Relaxed surfaces of Ca2InN (Cmcm)

Miller indices refer to the conventional cell with roughly a = 3.5 Å, b = 20.2 Å, c = 5.0 Å. A slab's termination, or an adsorbate's site, needn't be the most stable one. Unless it was free, the lattice is the bulk crystal's, which may come from another functional.

A (001) slab (12 Ca, 6 In and 6 N atoms), relaxed in r2SCAN:
24
Lattice="3.4843 0 0 -1.7422 10.1518 0 0 0 27.4468" pbc="T T F"
In 1.742 0.762 7.388
Ca 1.742 7.607 7.394
Ca 1.742 4.501 7.565
N 0 6.082 7.631
In 0 9.371 9.927
Ca 0 2.486 9.998
N 1.742 4.059 9.968
Ca 0 5.741 10.014
In 1.742 0.767 12.471
Ca 1.742 4.451 12.479
N 0 6.108 12.495
Ca 1.742 7.691 12.508
Ca 0 2.461 14.939
N 1.742 4.044 14.952
Ca 0 5.701 14.968
In 0 9.385 14.976
Ca 1.742 4.411 17.433
Ca 1.742 7.665 17.449
In 1.742 0.781 17.519
N 0 6.093 17.478
N 1.742 4.07 19.816
Ca 0 5.651 19.882
Ca 0 2.545 20.053
In 0 9.39 20.059

A (150) slab (16 Ca, 8 In and 8 N atoms), relaxed in r2SCAN:
32
Lattice="4.9707 0 0 0 13.3767 0 0 0 23.9638" pbc="T T F"
Ca 1.243 13.286 7.538
Ca 3.728 2.548 7.811
In 1.243 4.735 7.886
N 3.728 0.34 7.978
N 1.243 11.025 8.071
Ca 3.728 11.357 8.142
Ca 1.243 8.71 8.333
In 3.728 6.141 8.639
Ca 3.728 0.333 10.34
In 1.243 2.62 10.267
Ca 1.243 11.151 10.39
N 3.728 11.429 10.636
N 1.243 8.745 10.653
Ca 3.728 9.048 10.896
Ca 1.243 6.435 10.987
In 3.728 4.041 11.063
In 1.243 0.497 12.901
Ca 3.728 11.48 12.976
Ca 1.243 8.866 13.067
N 1.243 6.485 13.327
N 3.728 9.169 13.311
Ca 1.243 4.205 13.624
Ca 3.728 6.764 13.574
In 3.728 1.917 13.697
In 1.243 11.774 15.324
Ca 3.728 9.205 15.631
Ca 1.243 6.557 15.822
N 3.728 6.89 15.893
N 1.243 4.198 15.986
In 3.728 13.18 16.078
Ca 1.243 1.99 16.153
Ca 3.728 4.629 16.425

A (041) slab (12 Ca, 6 In and 6 N atoms), relaxed in r2SCAN:
24
Lattice="3.4843 0 0 -1.7422 14.2089 0 0 0 24.7785" pbc="T T F"
Ca 0 3.156 7.612
Ca 1.742 6.408 7.947
In 0 9.262 8.5
N 1.742 2.153 8.733
N 0 5.219 8.892
In 0 12.031 9.238
Ca 0 0.777 9.56
Ca 1.742 4.036 10.174
Ca 0 6.716 11.06
Ca 1.742 9.856 11.508
In 0 12.797 12.113
N 1.742 5.529 12.17
N 0 8.679 12.609
In 1.742 1.412 12.666
Ca 0 4.352 13.27
Ca 1.742 7.493 13.718
Ca 0 10.173 14.605
Ca 1.742 13.432 15.219
In 1.742 2.178 15.541
N 1.742 8.99 15.887
N 0 12.055 16.046
In 1.742 4.947 16.278
Ca 0 7.801 16.831
Ca 1.742 11.053 17.167

A (021) slab (12 Ca, 6 In and 6 N atoms), relaxed in r2SCAN:
24
Lattice="3.4843 0 0 -1.7422 11.3034 0 0 0 28.4723" pbc="T T F"
Ca 1.742 2.909 7.588
N 0 1.643 8.369
In 0 5.628 8.914
Ca 1.742 0.161 9.023
In 0 8.155 10.4
Ca 0 2.37 10.676
N 1.742 0.856 11.345
Ca 1.742 5.271 12.001
Ca 1.742 10.733 12.059
N 0 3.829 12.677
Ca 1.742 2.332 13.419
In 0 7.89 13.418
Ca 0 4.599 15.053
In 0 10.345 15.054
N 1.742 3.103 15.796
Ca 1.742 7.502 16.414
Ca 0 1.661 16.472
N 0 6.075 17.127
Ca 1.742 4.562 17.797
In 0 10.08 18.073
Ca 0 6.771 19.449
In 1.742 1.303 19.558
N 1.742 5.289 20.104
Ca 0 4.023 20.884

A (011) slab (20 Ca, 10 In and 10 N atoms), relaxed in r2SCAN:
40
Lattice="3.4843 0 0 0 20.9032 0 0 0 26.7212" pbc="T T F"
In 0 8.634 7.607
Ca 0 17.495 7.982
Ca 0 5.165 8.43
N 1.742 16.075 8.458
Ca 0 14.495 8.774
N 1.742 3.655 8.876
Ca 0 2.106 9.015
In 0 10.943 9.421
In 1.742 19.89 9.785
Ca 1.742 7.742 10.382
N 0 6.202 10.652
Ca 1.742 16.299 10.862
Ca 1.742 4.56 11.098
N 0 14.667 11.2
Ca 1.742 13.128 11.593
In 1.742 1.035 11.91
In 0 10.017 12.305
Ca 0 18.827 12.758
N 1.742 17.268 13.142
Ca 0 6.422 13.186
Ca 0 15.663 13.535
N 1.742 4.817 13.579
Ca 0 3.259 13.963
In 0 12.068 14.416
In 1.742 0.147 14.812
Ca 1.742 8.957 15.128
N 0 7.418 15.522
Ca 1.742 17.525 15.623
Ca 1.742 5.787 15.859
N 0 15.884 16.069
Ca 1.742 14.344 16.34
In 1.742 2.195 16.936
In 0 11.142 17.3
Ca 0 19.979 17.706
N 1.742 18.43 17.845
Ca 0 7.59 17.947
N 1.742 6.01 18.264
Ca 0 16.92 18.291
Ca 0 4.59 18.739
In 0 13.451 19.115
